Relaxed structures from a DFT study of Se on Ru's site at the intrinsic stacking fault on (111) in Ru (Fm-3m)

They can include metastable forms, forms that only their symmetry keeps from distorting, and reference structures, such as a clean host or a free molecule. Many lattices were held, and may come from another functional. Learned potentials proposed many of the starting structures, and made any amorphous part.

A periodic cell with the fault and a point defect at one site (131 Ru and 1 Se atoms), relaxed in r2SCAN:
132
Lattice="8.0307 -4.6366 0 0 9.2731 0 0 0 23.9451" pbc="T T T"
Ru 6.692 -2.318 0.046
Ru 0.002 0.001 0.046
Ru 2.675 0.001 0.046
Ru 5.355 0.001 0.042
Ru 8.029 0.001 0.042
Ru 1.338 2.316 0.046
Ru 4.016 2.319 0.046
Ru 6.692 2.317 0.042
Ru 2.678 4.637 0.042
Ru 5.352 4.637 0.042
Ru 1.338 6.954 0.046
Ru 4.016 6.953 0.042
Ru 5.357 -3.09 2.225
Ru 8.03 -3.091 2.222
Ru 4.014 -0.772 2.229
Ru 6.693 -0.776 2.225
Ru 2.678 1.546 2.222
Ru 5.35 1.547 2.225
Ru 1.338 3.862 2.229
Ru 4.015 3.86 2.225
Ru 6.694 3.865 2.229
Ru 0.003 6.185 2.225
Ru 2.674 6.185 2.225
Ru 1.338 8.499 2.222
Ru 5.345 -1.541 4.407
Ru 8.029 -1.542 4.41
Ru 1.338 0.773 4.413
Ru 4.019 0.773 4.41
Ru 6.692 0.773 4.425
Ru 2.679 3.094 4.41
Ru 5.362 3.096 4.407
Ru 8.029 3.088 4.41
Ru 1.338 5.4 4.407
Ru 4.015 5.409 4.425
Ru 6.688 5.409 4.41
Ru 2.679 7.724 4.41
Ru 6.698 -2.322 6.62
Ru 0.008 0.005 6.583
Ru 2.669 0.005 6.583
Ru 5.362 0.001 6.579
Ru 8.025 0.007 6.579
Ru 1.338 2.309 6.583
Ru 4.01 2.315 6.62
Ru 6.689 2.31 6.579
Ru 2.682 4.643 6.579
Ru 5.345 4.638 6.579
Ru 4.018 6.947 6.579
Ru 1.338 6.961 6.62
Ru 7.978 -3.061 8.73
Ru 2.73 1.576 8.73
Ru 1.338 8.439 8.73
Ru 5.356 -3.078 8.794
Ru 4.01 -0.77 8.801
Ru 6.682 -0.781 8.794
Ru 5.351 1.558 8.794
Ru 1.338 3.858 8.801
Ru 4.025 3.855 8.794
Ru 6.698 3.867 8.801
Ru 0.012 6.178 8.794
Ru 2.664 6.178 8.794
Se 1.338 0.773 10.91
Ru 5.359 -1.548 10.972
Ru 8.025 -1.51 10.959
Ru 4.049 0.761 10.959
Ru 6.692 0.773 10.966
Ru 2.683 3.126 10.959
Ru 5.349 3.088 10.972
Ru 8.003 3.068 10.959
Ru 1.338 5.415 10.972
Ru 4.015 5.409 10.966
Ru 6.659 5.397 10.959
Ru 2.704 7.705 10.959
Ru 5.351 -3.089 13.082
Ru 8.022 -3.086 13.113
Ru 4.014 -0.772 13.081
Ru 6.689 -0.771 13.082
Ru 5.357 1.548 13.082
Ru 2.686 1.551 13.113
Ru 1.338 3.862 13.081
Ru 4.019 3.865 13.082
Ru 6.694 3.865 13.081
Ru 0 6.178 13.082
Ru 2.676 6.178 13.082
Ru 1.338 8.49 13.113
Ru 6.685 -3.845 15.249
Ru 5.36 -1.549 15.236
Ru 8.011 -1.548 15.249
Ru 1.338 0.773 15.206
Ru 4.023 0.792 15.249
Ru 6.692 0.773 15.244
Ru 2.697 3.088 15.249
Ru 5.347 3.087 15.236
Ru 1.338 5.417 15.236
Ru 4.015 5.409 15.244
Ru 0.013 7.712 15.249
Ru 2.664 7.712 15.249
Ru 4.015 -2.313 17.447
Ru 6.696 -2.32 17.442
Ru 5.349 -0.002 17.447
Ru 4.012 2.316 17.442
Ru 6.693 2.323 17.447
Ru 0.004 4.634 17.447
Ru 2.673 4.634 17.447
Ru 5.358 4.634 17.447
Ru 1.338 6.959 17.442
Ru 2.684 -0.004 17.453
Ru 1.338 2.326 17.453
Ru 8.024 4.633 17.453
Ru 1.338 -0.768 19.619
Ru 4.015 -0.772 19.615
Ru 6.692 -0.771 19.621
Ru 0.004 1.543 19.619
Ru 2.673 1.543 19.619
Ru 5.355 1.545 19.621
Ru 8.03 1.545 19.621
Ru 1.338 3.863 19.615
Ru 4.016 3.865 19.621
Ru 6.693 3.864 19.615
Ru 2.678 6.181 19.621
Ru 5.352 6.181 19.621
Ru 6.692 -3.863 21.805
Ru 5.355 -1.546 21.808
Ru 8.03 -1.546 21.805
Ru 1.338 0.773 21.804
Ru 4.015 0.774 21.805
Ru 6.692 0.773 21.804
Ru 2.678 3.09 21.805
Ru 5.353 3.091 21.808
Ru 1.338 5.41 21.808
Ru 4.015 5.409 21.804
Ru 0.001 7.727 21.805
Ru 2.676 7.727 21.805

A periodic cell with the fault and a point defect at one site (131 Ru and 1 Se atoms), relaxed in r2SCAN:
132
Lattice="8.0307 -4.6366 0 0 9.2731 0 0 0 23.9451" pbc="T T T"
Ru 4.014 -2.317 0.038
Ru 6.694 -2.317 0.038
Ru 0.002 0.001 0.042
Ru 2.677 -0.001 0.04
Ru 5.352 0.001 0.042
Ru 1.337 2.319 0.04
Ru 4.016 2.319 0.04
Ru 6.691 2.319 0.038
Ru 0 4.635 0.038
Ru 2.677 4.634 0.042
Ru 5.354 4.635 0.038
Ru 1.34 6.956 0.038
Ru 5.354 -3.091 2.238
Ru 8.028 -3.094 2.219
Ru 4.019 -0.773 2.219
Ru 6.685 -0.769 2.219
Ru 2.677 1.546 2.223
Ru 5.356 1.542 2.219
Ru 1.34 3.868 2.219
Ru 4.014 3.868 2.219
Ru 6.699 3.868 2.219
Ru 0 6.182 2.238
Ru 2.677 6.174 2.219
Ru 1.334 8.5 2.219
Ru 6.684 -3.858 4.406
Ru 5.353 -1.556 4.406
Ru 2.677 -1.546 4.438
Ru 1.345 0.776 4.406
Ru 4.009 0.776 4.406
Ru 6.701 0.779 4.406
Ru 0 3.091 4.438
Ru 2.677 3.084 4.406
Ru 5.354 3.091 4.438
Ru 1.329 5.414 4.406
Ru 4.025 5.414 4.406
Ru 0.001 7.717 4.406
Ru 2.677 -0.046 6.533
Ru 1.298 2.341 6.533
Ru 4.056 2.341 6.533
Ru 6.699 -2.307 6.589
Ru 0.013 0.007 6.612
Ru 5.341 0.007 6.612
Ru 8.024 -0.011 6.589
Ru 6.686 2.329 6.589
Ru 2.677 4.622 6.612
Ru 5.36 4.625 6.589
Ru 1.351 6.955 6.589
Ru 4.002 6.955 6.589
Se 2.677 1.546 8.691
Ru 5.354 -3.091 8.812
Ru 7.956 -3.103 8.796
Ru 4.063 -0.831 8.796
Ru 6.69 -0.772 8.808
Ru 5.428 1.533 8.796
Ru 1.312 3.934 8.796
Ru 4.042 3.934 8.796
Ru 6.694 3.865 8.808
Ru 0 6.182 8.812
Ru 2.677 6.18 8.808
Ru 1.291 8.442 8.796
Ru 2.677 -1.536 10.966
Ru 5.357 -1.548 10.977
Ru 1.338 0.772 10.999
Ru 4.016 0.772 10.999
Ru 6.696 0.771 10.977
Ru 0.008 3.086 10.966
Ru 2.677 3.092 10.999
Ru 5.346 3.086 10.966
Ru 8.028 3.089 10.977
Ru 1.338 5.413 10.977
Ru 4.016 5.413 10.977
Ru 6.689 5.408 10.977
Ru 5.354 -3.091 13.088
Ru 8.028 -3.093 13.081
Ru 4.019 -0.774 13.081
Ru 6.697 -0.775 13.074
Ru 2.677 1.546 13.09
Ru 5.356 1.543 13.081
Ru 1.339 3.867 13.081
Ru 4.015 3.867 13.081
Ru 6.688 3.861 13.074
Ru 0 6.182 13.088
Ru 2.677 6.187 13.074
Ru 1.335 8.499 13.081
Ru 2.677 -1.538 15.227
Ru 5.356 -1.543 15.244
Ru 1.333 0.77 15.241
Ru 4.021 0.77 15.241
Ru 6.692 0.77 15.244
Ru 0.007 3.087 15.227
Ru 2.677 3.097 15.241
Ru 5.347 3.087 15.227
Ru 8.028 3.093 15.244
Ru 1.341 5.41 15.244
Ru 4.012 5.41 15.244
Ru 6.693 5.406 15.244
Ru 4.017 -2.319 17.446
Ru 6.691 -2.319 17.446
Ru 2.677 0.003 17.444
Ru 5.356 -0.001 17.446
Ru 1.341 2.317 17.444
Ru 4.013 2.317 17.444
Ru 6.694 2.318 17.446
Ru 0 4.638 17.446
Ru 2.677 4.64 17.446
Ru 5.354 4.638 17.446
Ru 8.028 4.635 17.446
Ru 1.337 6.954 17.446
Ru 5.354 -3.091 19.611
Ru 1.341 -0.773 19.615
Ru 4.013 -0.773 19.615
Ru 6.694 -0.774 19.616
Ru 0.001 1.547 19.615
Ru 2.677 1.546 19.612
Ru 5.353 1.547 19.615
Ru 1.338 3.862 19.615
Ru 4.016 3.862 19.615
Ru 6.69 3.863 19.616
Ru 0 6.182 19.611
Ru 2.677 6.185 19.616
Ru 6.692 -3.864 21.803
Ru 2.677 -1.546 21.805
Ru 5.354 -1.546 21.803
Ru 1.338 0.772 21.804
Ru 4.016 0.772 21.804
Ru 6.693 0.773 21.803
Ru -0.001 3.091 21.805
Ru 2.677 3.092 21.804
Ru 5.355 3.091 21.805
Ru 1.338 5.41 21.803
Ru 4.016 5.41 21.803
Ru 0 7.727 21.803

A periodic cell with the fault and a point defect at one site (131 Ru and 1 Se atoms), relaxed in r2SCAN:
132
Lattice="8.0307 -4.6366 0 0 9.2731 0 0 0 23.9451" pbc="T T T"
Ru 4.007 -2.314 0.036
Ru 6.693 -2.315 0.036
Ru 0 0 0.036
Ru 2.679 -0.003 0.036
Ru 1.337 2.322 0.036
Ru 4.024 2.323 0.036
Ru 6.689 2.318 0.036
Ru 0 4.627 0.036
Ru 5.351 4.634 0.036
Ru 1.342 6.954 0.036
Ru 5.354 0 0.053
Ru 2.677 4.637 0.053
Ru 1.332 -0.769 2.22
Ru 4.025 -0.769 2.217
Ru 6.684 -0.766 2.217
Ru 0 1.539 2.22
Ru 5.352 1.535 2.217
Ru 1.347 3.87 2.217
Ru 4.006 3.868 2.217
Ru 6.698 3.867 2.22
Ru 2.678 6.172 2.217
Ru 5.357 -3.093 2.25
Ru 2.674 1.544 2.25
Ru 0 6.185 2.25
Ru 6.652 -3.841 4.354
Ru 5.346 -1.554 4.414
Ru 2.662 -1.537 4.435
Ru 1.379 0.796 4.354
Ru 4.012 0.784 4.414
Ru 6.704 0.77 4.414
Ru 0 3.073 4.435
Ru 2.685 3.082 4.414
Ru 5.369 3.1 4.435
Ru 1.327 5.407 4.414
Ru 4.019 5.421 4.414
Ru 0 7.681 4.354
Ru 4.016 -2.318 6.592
Ru 6.658 -2.258 6.597
Se 0 0 6.554
Ru 2.746 -0.001 6.597
Ru 5.354 0 6.589
Ru 4.015 2.318 6.592
Ru 6.657 2.259 6.597
Ru 1.372 2.379 6.597
Ru 0 4.637 6.592
Ru 2.677 4.637 6.589
Ru 5.284 4.636 6.597
Ru 1.374 6.895 6.597
Ru 5.368 -3.099 8.793
Ru 4.003 -0.783 8.808
Ru 6.707 -0.778 8.808
Ru 2.663 1.538 8.793
Ru 5.351 1.561 8.808
Ru 1.323 3.859 8.808
Ru 4.027 3.853 8.808
Ru 0 6.198 8.793
Ru 2.68 6.198 8.808
Ru 1.38 -0.797 8.859
Ru 0 1.594 8.859
Ru 6.651 3.84 8.859
Ru 6.69 -3.862 10.975
Ru 2.676 -1.545 10.951
Ru 5.354 -1.546 10.971
Ru 1.341 0.774 10.975
Ru 4.015 0.773 10.971
Ru 6.693 0.773 10.971
Ru 0 3.09 10.951
Ru 2.677 3.09 10.971
Ru 5.354 3.091 10.951
Ru 1.338 5.41 10.971
Ru 4.016 5.41 10.971
Ru 0 7.725 10.975
Ru 5.355 -3.092 13.073
Ru 1.338 -0.772 13.082
Ru 4.015 -0.773 13.074
Ru 6.693 -0.773 13.074
Ru 0 1.545 13.082
Ru 2.676 1.545 13.073
Ru 5.353 1.546 13.074
Ru 1.338 3.864 13.074
Ru 4.015 3.863 13.074
Ru 6.693 3.864 13.082
Ru 0 6.183 13.073
Ru 2.677 6.182 13.074
Ru 6.699 -3.868 15.243
Ru 2.678 -1.546 15.23
Ru 5.35 -1.539 15.238
Ru 1.332 0.769 15.243
Ru 4.023 0.773 15.238
Ru 6.689 0.766 15.238
Ru 0 3.092 15.23
Ru 2.681 3.097 15.238
Ru 5.353 3.091 15.23
Ru 1.342 5.403 15.238
Ru 4.008 5.41 15.238
Ru 0 7.735 15.243
Ru 4.018 -2.32 17.441
Ru 6.69 -2.32 17.442
Ru 0 0 17.44
Ru 2.677 0.002 17.442
Ru 5.354 0 17.439
Ru 1.341 2.317 17.442
Ru 4.013 2.317 17.441
Ru 6.695 2.317 17.442
Ru 0 4.64 17.441
Ru 2.677 4.637 17.439
Ru 5.354 4.639 17.442
Ru 1.336 6.954 17.442
Ru 5.353 -3.09 19.614
Ru 1.339 -0.773 19.615
Ru 4.016 -0.772 19.614
Ru 6.692 -0.773 19.614
Ru 0 1.547 19.615
Ru 2.678 1.546 19.614
Ru 5.354 1.545 19.614
Ru 1.339 3.864 19.614
Ru 4.015 3.864 19.614
Ru 6.691 3.863 19.615
Ru 0 6.181 19.614
Ru 2.677 6.182 19.614
Ru 6.692 -3.864 21.801
Ru 2.677 -1.546 21.805
Ru 5.354 -1.548 21.801
Ru 1.339 0.773 21.801
Ru 4.013 0.774 21.801
Ru 6.694 0.774 21.801
Ru 0 3.091 21.805
Ru 2.677 3.089 21.801
Ru 5.354 3.091 21.805
Ru 1.336 5.41 21.801
Ru 4.017 5.411 21.801
Ru 0 7.727 21.801

A periodic cell with the fault and a point defect at one site (131 Ru and 1 Se atoms), relaxed in r2SCAN:
132
Lattice="8.0307 -4.6366 0 0 9.2731 0 0 0 23.9451" pbc="T T T"
Ru 6.697 -2.31 0.037
Ru 8.026 -0.008 0.037
Ru 6.688 2.327 0.037
Ru 5.359 4.629 0.037
Ru 1.348 6.954 0.037
Ru 4.006 6.954 0.037
Ru 0.016 0.009 0.055
Ru 5.338 0.009 0.055
Ru 2.677 4.618 0.055
Ru 5.354 -3.091 2.23
Ru 7.959 -3.091 2.229
Ru 4.052 -0.835 2.229
Ru 6.693 -0.773 2.229
Se 2.677 1.546 2.228
Ru 5.426 1.545 2.229
Ru 1.303 3.926 2.229
Ru 4.051 3.926 2.229
Ru 6.692 3.863 2.229
Ru 0 6.182 2.23
Ru 2.677 6.183 2.229
Ru 1.302 8.438 2.229
Ru 2.677 -1.528 4.41
Ru 5.358 -1.537 4.429
Ru 6.687 0.765 4.429
Ru 0.015 3.082 4.41
Ru 5.338 3.082 4.41
Ru 8.026 3.1 4.429
Ru 1.348 5.409 4.429
Ru 4.006 5.409 4.429
Ru 6.698 5.401 4.429
Ru 1.3 0.751 4.481
Ru 4.054 0.751 4.481
Ru 2.677 3.136 4.481
Ru 6.685 -2.319 6.606
Ru 0.004 0.002 6.571
Ru 2.677 0.005 6.605
Ru 5.35 0.002 6.571
Ru 8.028 0.006 6.606
Ru 1.343 2.316 6.605
Ru 4.011 2.316 6.605
Ru 6.699 2.318 6.606
Ru 2.677 4.632 6.571
Ru 5.357 4.643 6.606
Ru 1.334 6.949 6.606
Ru 4.019 6.949 6.606
Ru 5.354 -3.091 8.794
Ru 8.029 -3.089 8.811
Ru 4.015 -0.776 8.811
Ru 6.699 -0.777 8.812
Ru 2.677 1.546 8.81
Ru 5.356 1.548 8.811
Ru 1.336 3.865 8.811
Ru 4.018 3.865 8.811
Ru 6.686 3.86 8.812
Ru 0 6.182 8.794
Ru 2.677 6.19 8.812
Ru 1.339 8.497 8.811
Ru 2.677 -1.546 10.965
Ru 5.355 -1.546 10.967
Ru 1.338 0.773 10.968
Ru 4.016 0.773 10.968
Ru 6.693 0.772 10.967
Ru 0 3.091 10.965
Ru 2.677 3.091 10.968
Ru 5.354 3.091 10.965
Ru 8.029 3.091 10.967
Ru 1.339 5.411 10.967
Ru 4.015 5.411 10.967
Ru 6.691 5.408 10.967
Ru 5.354 -3.091 13.069
Ru 1.339 -0.772 13.07
Ru 4.015 -0.772 13.07
Ru 6.692 -0.773 13.073
Ru 0.001 1.545 13.07
Ru 2.677 1.546 13.072
Ru 5.353 1.545 13.07
Ru 1.339 3.863 13.07
Ru 4.015 3.863 13.07
Ru 6.693 3.864 13.073
Ru 0 6.182 13.069
Ru 2.677 6.182 13.073
Ru 6.692 -3.863 15.232
Ru 5.353 -1.546 15.232
Ru 8.028 -1.544 15.233
Ru 1.338 0.773 15.234
Ru 4.016 0.773 15.234
Ru 6.692 0.774 15.232
Ru 2.677 3.092 15.234
Ru 5.356 3.092 15.233
Ru 1.338 5.409 15.232
Ru 4.016 5.409 15.232
Ru 0.001 7.727 15.232
Ru 2.677 7.725 15.233
Ru 6.693 -2.317 17.435
Ru -0.001 0 17.44
Ru 2.677 0 17.436
Ru 5.354 0 17.44
Ru 8.03 -0.002 17.435
Ru 1.339 2.318 17.436
Ru 4.015 2.318 17.436
Ru 6.691 2.32 17.435
Ru 2.677 4.637 17.44
Ru 5.355 4.635 17.435
Ru 1.34 6.955 17.435
Ru 4.013 6.955 17.435
Ru 5.354 -3.091 19.621
Ru 8.028 -3.092 19.604
Ru 4.017 -0.775 19.604
Ru 6.685 -0.769 19.602
Ru 2.677 1.546 19.604
Ru 5.357 1.545 19.604
Ru 1.338 3.867 19.604
Ru 4.016 3.867 19.604
Ru 6.699 3.868 19.602
Ru 0 6.182 19.621
Ru 2.677 6.174 19.602
Ru 1.337 8.498 19.604
Ru 5.356 -1.554 21.79
Ru 2.677 -1.539 21.829
Ru 1.344 0.776 21.794
Ru 4.01 0.776 21.794
Ru 6.701 0.775 21.79
Ru 0.005 3.088 21.829
Ru 2.677 3.085 21.794
Ru 5.348 3.088 21.829
Ru 8.028 3.082 21.79
Ru 1.332 5.416 21.79
Ru 4.022 5.416 21.79
Ru 6.683 5.411 21.79
Ru 2.677 -0.046 23.926
Ru 1.299 2.341 23.926
Ru 4.055 2.341 23.926

A periodic cell with the fault and a point defect at one site (131 Ru and 1 Se atoms), relaxed in r2SCAN:
132
Lattice="8.0307 -4.6366 0 0 9.2731 0 0 0 23.9451" pbc="T T T"
Ru 4.015 -2.318 0.044
Ru 6.657 -2.258 0.044
Se 0 0 0.044
Ru 2.747 0 0.044
Ru 5.354 0 0.044
Ru 4.015 2.318 0.044
Ru 6.657 2.258 0.044
Ru 1.373 2.379 0.044
Ru 0 4.637 0.044
Ru 2.677 4.637 0.044
Ru 5.284 4.637 0.044
Ru 1.373 6.895 0.044
Ru 5.37 -3.1 2.218
Ru 4.009 -0.782 2.237
Ru 6.703 -0.773 2.237
Ru 2.661 1.536 2.218
Ru 5.349 1.556 2.237
Ru 1.327 3.863 2.237
Ru 4.022 3.854 2.237
Ru 0 6.2 2.218
Ru 2.682 6.192 2.237
Ru 1.381 -0.798 2.29
Ru 0 1.595 2.29
Ru 6.649 3.839 2.29
Ru 6.699 -3.868 4.431
Ru 2.669 -1.541 4.399
Ru 5.353 -1.537 4.433
Ru 1.332 0.769 4.431
Ru 4.023 0.769 4.433
Ru 6.685 0.768 4.433
Ru 0 3.082 4.399
Ru 2.678 3.1 4.433
Ru 5.362 3.096 4.399
Ru 1.345 5.404 4.433
Ru 4.007 5.406 4.433
Ru 0 7.735 4.431
Ru 4.022 -2.322 6.604
Ru 6.69 -2.315 6.603
Ru 0 0 6.601
Ru 2.681 0 6.603
Ru 5.354 0 6.586
Ru 1.341 2.321 6.603
Ru 4.009 2.314 6.604
Ru 6.691 2.315 6.603
Ru 0 4.644 6.604
Ru 2.677 4.637 6.586
Ru 5.35 4.637 6.603
Ru 1.34 6.951 6.603
Ru 5.356 -3.092 8.802
Ru 1.339 -0.773 8.804
Ru 4.013 -0.774 8.805
Ru 6.694 -0.774 8.805
Ru 0 1.546 8.804
Ru 2.675 1.544 8.802
Ru 5.354 1.548 8.805
Ru 1.336 3.863 8.805
Ru 4.018 3.863 8.805
Ru 6.692 3.863 8.804
Ru 0 6.185 8.802
Ru 2.677 6.185 8.805
Ru 6.692 -3.864 10.964
Ru 2.677 -1.546 10.962
Ru 5.355 -1.545 10.965
Ru 1.339 0.773 10.964
Ru 4.015 0.772 10.965
Ru 6.692 0.773 10.965
Ru 0 3.091 10.962
Ru 2.676 3.091 10.965
Ru 5.354 3.091 10.962
Ru 1.339 5.41 10.965
Ru 4.016 5.408 10.965
Ru 0 7.727 10.964
Ru 5.354 -3.091 13.072
Ru 1.339 -0.773 13.07
Ru 4.015 -0.772 13.069
Ru 6.692 -0.773 13.069
Ru 0 1.546 13.07
Ru 2.677 1.546 13.072
Ru 5.355 1.545 13.069
Ru 1.339 3.863 13.069
Ru 4.016 3.865 13.069
Ru 6.692 3.864 13.07
Ru 0 6.182 13.072
Ru 2.676 6.182 13.069
Ru 6.692 -3.863 15.23
Ru 2.675 -1.544 15.232
Ru 5.354 -1.548 15.229
Ru 1.339 0.773 15.23
Ru 4.013 0.774 15.229
Ru 6.694 0.774 15.229
Ru 0 3.088 15.232
Ru 2.677 3.089 15.229
Ru 5.356 3.092 15.232
Ru 1.336 5.411 15.229
Ru 4.018 5.411 15.229
Ru 0 7.727 15.23
Ru 4.009 -2.314 17.43
Ru 6.691 -2.315 17.431
Ru 0 0 17.432
Ru 2.681 0 17.431
Ru 5.354 0 17.448
Ru 1.34 2.322 17.431
Ru 4.022 2.322 17.43
Ru 6.69 2.315 17.431
Ru 0 4.629 17.43
Ru 2.677 4.637 17.448
Ru 5.35 4.636 17.431
Ru 1.341 6.952 17.431
Ru 5.362 -3.096 19.635
Ru 1.332 -0.769 19.603
Ru 4.023 -0.769 19.601
Ru 6.685 -0.768 19.601
Ru 0 1.538 19.603
Ru 2.669 1.541 19.635
Ru 5.353 1.537 19.601
Ru 1.345 3.869 19.601
Ru 4.007 3.867 19.601
Ru 6.699 3.868 19.603
Ru 0 6.191 19.635
Ru 2.678 6.173 19.601
Ru 6.649 -3.839 21.744
Ru 1.381 0.798 21.744
Ru 0 7.678 21.744
Ru 5.349 -1.556 21.797
Ru 2.661 -1.536 21.816
Ru 4.009 0.782 21.797
Ru 6.703 0.773 21.797
Ru 0 3.073 21.816
Ru 2.682 3.081 21.797
Ru 5.37 3.1 21.816
Ru 1.327 5.41 21.797
Ru 4.022 5.419 21.797
